Relaxed structures from a DFT study of an O vacancy holding one H in amorphous In-Ga-Zn oxide (In:Ga:Zn = 3:1:1)

They can include metastable forms and reference structures, such as a clean host or a free molecule. Learned potentials proposed many of the starting structures, and made any amorphous part.

A periodic cell (Ga14HIn42O97Zn14, charge +1), relaxed in HSE06:
168
Lattice="12.9995 0 0 0 12.9995 0 0 0 12.9995" pbc="T T T"
O 12.484 2.259 0.137
O 2.413 2.367 0.144
O 5.025 5.527 0.067
Ga 7.952 10.988 0.251
In 0.78 3.957 0.352
In 1.682 11.269 0.39
O 8.053 6.657 0.469
O 9.778 2.538 0.704
In 9.09 4.523 0.672
O 8.794 12.479 0.7
In 12.765 8.84 0.807
O 8.693 9.355 0.765
Zn 3.854 1.212 0.904
O 3.6 10.4 1.043
In 5.648 3.889 1.133
Zn 6.926 8.475 1.074
O 11.334 10.725 1.125
Ga 5.206 11.307 1.105
O 2.414 4.822 1.242
O 0.236 6.891 1.416
O 10.955 7.879 1.617
Zn 4.882 6.714 1.681
O 0.939 12.976 1.669
O 3.119 7.713 1.793
O 4.962 12.95 1.773
In 11.443 2.286 1.926
O 12.415 4.351 1.985
Ga 1.855 6.375 2.015
O 0.864 10.183 2.025
O 6.607 10.464 1.967
O 7.468 4.23 2.081
O 4.558 2.527 2.297
Ga 11.593 6.169 2.266
Ga 9.062 0.011 2.398
O 9.884 5.349 2.427
In 10.033 9.614 2.5
O 10.875 0.386 2.607
In 12.381 11.823 2.641
O 6.403 7.497 2.726
O 4.744 5.149 2.897
O 7.814 1.217 3.044
In 8.216 6.463 2.959
In 2.777 9.674 2.957
In 3.061 3.857 3.102
In 5.635 1.026 3.487
O 1.481 2.544 3.517
O 9.017 11.378 3.463
In 1.876 0.45 3.581
In 8.092 3.217 3.728
O 1.659 5.591 3.674
O 9.222 8.139 3.8
O 2.764 11.584 3.753
O 11.264 2.863 3.92
In 0.029 4.027 4.019
O 11.587 10.31 3.969
In 7.072 10.807 3.991
O 11.849 6.378 4.118
O 1.574 8.729 4.4
O 4.347 9.464 4.428
Zn 5.874 8.184 4.481
O 3.733 0.923 4.591
O 5.908 12.306 4.642
O 0.247 12.49 4.581
O 7.538 5.346 4.68
O 6.24 2.848 4.782
In 5.441 5.006 4.841
In 0.636 6.922 4.975
Zn 10.288 11.334 5.07
O 3.588 4.052 5.346
In 10.628 7.875 5.322
Ga 10.616 1.978 5.37
In 0.384 10.194 5.431
In 4.019 11.709 5.377
O 8.927 2.679 5.528
O 6.974 9.421 5.461
O 5.007 6.923 5.733
O 10.286 0.177 5.879
O 0.634 4.579 5.914
In 3.273 8.477 5.942
In 3.364 2.139 6.197
O 12.479 8.343 6.187
O 9.866 9.802 6.241
O 12.145 2.147 6.435
Ga 7.076 2.479 6.406
Zn 8.168 5.642 6.505
O 2.015 6.97 6.501
O 2.42 10.358 6.48
In 12.899 0.176 6.592
O 1.972 0.667 6.774
O 9.814 6.609 6.76
Zn 8.167 8.955 6.85
O 12.355 11.225 6.937
In 2.669 5.1 7.021
O 7.389 0.84 7.181
H 12.143 5.861 7.167
O 5.136 2.209 7.324
Ga 0.093 3.502 7.264
Ga 9.165 0.443 7.352
O 7.429 4.009 7.441
O 4.559 11.904 7.415
O 7.471 7.242 7.694
O 1.954 3.158 7.842
O 4.545 5.241 7.932
In 5.48 7.054 7.901
In 0.02 7.029 8.065
O 3.916 8.454 8.148
In 10.754 10.52 8.058
In 5.605 0.426 8.366
O 9.791 1.861 8.351
In 3.254 10.565 8.395
Zn 5.563 3.797 8.507
O 9.374 12.042 8.492
O 9.281 9.123 8.72
O 12.775 0.573 8.775
In 1.928 1.011 8.821
O 1.721 5.845 8.847
In 9.562 6.998 8.807
O 12.457 3.764 8.958
In 8.632 3.313 9.18
O 0.877 8.53 9.201
Zn 11.535 1.961 9.323
O 1.946 11.91 9.37
Zn 2.534 7.566 9.456
O 11.488 6.887 9.699
O 3.957 0.917 9.78
O 6.636 2.856 9.776
O 9.022 5.227 9.813
O 11.683 10.582 9.948
Zn 0.075 11.899 9.877
O 6.686 12.46 9.863
In 1.404 4.137 9.962
O 6.629 9.461 10.114
Ga 8.438 9.383 10.32
O 5.893 6.313 10.371
O 4.158 10.621 10.382
In 8.746 12.681 10.369
Zn 12.465 8.731 10.461
O 1.541 2.052 10.608
O 10.514 3.004 10.719
O 3.483 4.268 10.671
In 11.337 4.987 10.74
Ga 5.9 11.049 10.7
Zn 3.255 12.266 10.795
O 8.775 7.704 10.95
Zn 5.529 8.168 11
O 3.532 7.353 11.118
In 3.573 2.323 11.336
O 10.602 0.147 11.357
O 8.31 1.444 11.373
Ga 4.377 5.686 11.37
In 7.67 5.943 11.406
O 8.901 10.811 11.413
Ga 6.855 2.496 11.559
O 0.282 4.817 11.557
O 0.178 12.055 11.961
Ga 10.055 1.783 12.056
O 11.486 8.939 12.092
In 11.136 11.196 12.068
O 7.5 4.068 12.295
O 5.318 2.316 12.537
O 10.395 5.643 12.461
O 1.42 9.334 12.46
O 6.235 11.27 12.508
O 2.867 12.83 12.536
In 0.926 0.946 12.556
In 9.875 7.684 12.8
In 3.299 8.61 12.832
O 5.378 8.376 12.907
